Relaxed structures from a DFT study of the aqueous cleavage of the Si-N bond of Si(NH2)2F-NHSiH3 (a cluster model of silicon nitride) by acid hydrolysis with H3O⁺; no further explicit waters

They can include metastable forms and fragments. Learned potentials proposed many of the starting structures.

The reactants' complex (1 F, 11 H, 3 N, 1 O and 2 Si atoms, charge +1, singlet), relaxed in B3LYP-D4 in a continuum of water:
18
pbc="F F F"
N -1.505 -0.072 -1.015
Si -0.001 -1.083 -0.814
N -0.288 -2.009 0.542
F 0.01 -1.842 -2.236
N 1.383 -0.132 -0.736
Si 2.16 0.682 0.603
O -1.348 1.671 1.141
H -1.514 0.452 -1.902
H -2.378 -0.619 -0.994
H -1.205 -2.383 0.778
H 0.462 -2.479 1.046
H 1.809 0.064 -1.647
H 1.627 0.106 1.855
H 1.898 2.142 0.573
H 3.623 0.466 0.513
H -2.168 1.853 1.626
H -1.562 0.637 -0.236
H -1.002 2.546 0.904

The products' complex (1 F, 11 H, 3 N, 1 O and 2 Si atoms, charge +1, singlet), relaxed in B3LYP-D4 in a continuum of water:
18
pbc="F F F"
N 1.396 0.353 -1.142
Si 0.981 -1.029 -0.278
N 1.152 -2.516 -1.386
F 2.244 -1.359 0.681
N -1.879 0.78 1.406
Si -1.128 2.398 1.04
O -0.43 -1.106 0.377
H 0.701 0.896 -1.649
H 2.344 0.546 -1.458
H 0.998 -3.401 -0.883
H 0.465 -2.497 -2.153
H -1.961 0.598 2.415
H -1.109 2.499 -0.43
H 0.223 2.348 1.629
H -1.979 3.429 1.666
H 2.078 -2.586 -1.828
H -2.827 0.686 1.018
H -1.269 -0.039 0.977

An intermediate (1 F, 11 H, 3 N, 1 O and 2 Si atoms, charge +1, singlet), relaxed in B3LYP-D4 in a continuum of water:
18
pbc="F F F"
N 0.637 -2.19 0.482
Si -0.197 -0.426 0.579
N -1.037 1.295 0.922
F 0.488 -0.285 2.064
N 0.658 0.128 -0.797
Si 0.737 1.636 -1.664
O -1.725 -1.059 0.542
H 0.427 -2.699 -0.385
H 1.66 -2.138 0.55
H -0.38 2.06 1.114
H -1.619 1.219 1.764
H 1.254 -0.573 -1.24
H -0.604 2.05 -2.153
H 1.245 2.734 -0.801
H 1.651 1.435 -2.81
H 0.334 -2.795 1.254
H -1.672 1.615 0.182
H -1.857 -2.007 0.396

An intermediate (1 F, 11 H, 3 N, 1 O and 2 Si atoms, charge +1, singlet), relaxed in B3LYP-D4 in a continuum of water:
18
pbc="F F F"
N 0.234 -1.095 1.636
Si 0.326 -0.418 0.086
N 1.958 -1.415 -0.3
F -0.361 -1.185 -1.193
N -1.36 0.54 0.332
Si -1.794 1.793 -0.913
O 1.008 1.04 -0.305
H -0.502 -0.891 2.306
H 0.923 -1.738 2.017
H 2.287 -1.265 -1.26
H 2.741 -1.172 0.318
H -2.114 -0.155 0.404
H -1.339 1.317 -2.231
H -1.15 3.054 -0.506
H -3.268 1.918 -0.88
H 1.816 -2.428 -0.206
H -1.346 0.997 1.254
H 1.941 1.102 -0.557

An intermediate (1 F, 11 H, 3 N, 1 O and 2 Si atoms, charge +1, singlet), relaxed in B3LYP-D4 in a continuum of water:
18
pbc="F F F"
N -1.118 1.276 1.171
Si -0.493 -0.106 0.42
N -2.17 -0.57 -0.384
F -0.499 -1.496 1.279
N 0.402 -0.19 -1.035
Si 2.11 -0.275 -1.342
O 1.248 0.206 1.37
H -0.576 1.902 1.759
H -2.047 1.639 0.977
H -2.121 -1.465 -0.885
H -2.915 -0.675 0.316
H 1.59 1.103 1.534
H 2.829 0.966 -0.958
H 2.255 -0.467 -2.807
H 2.756 -1.414 -0.645
H -2.506 0.125 -1.062
H -0.156 -0.246 -1.888
H 1.41 -0.312 2.179
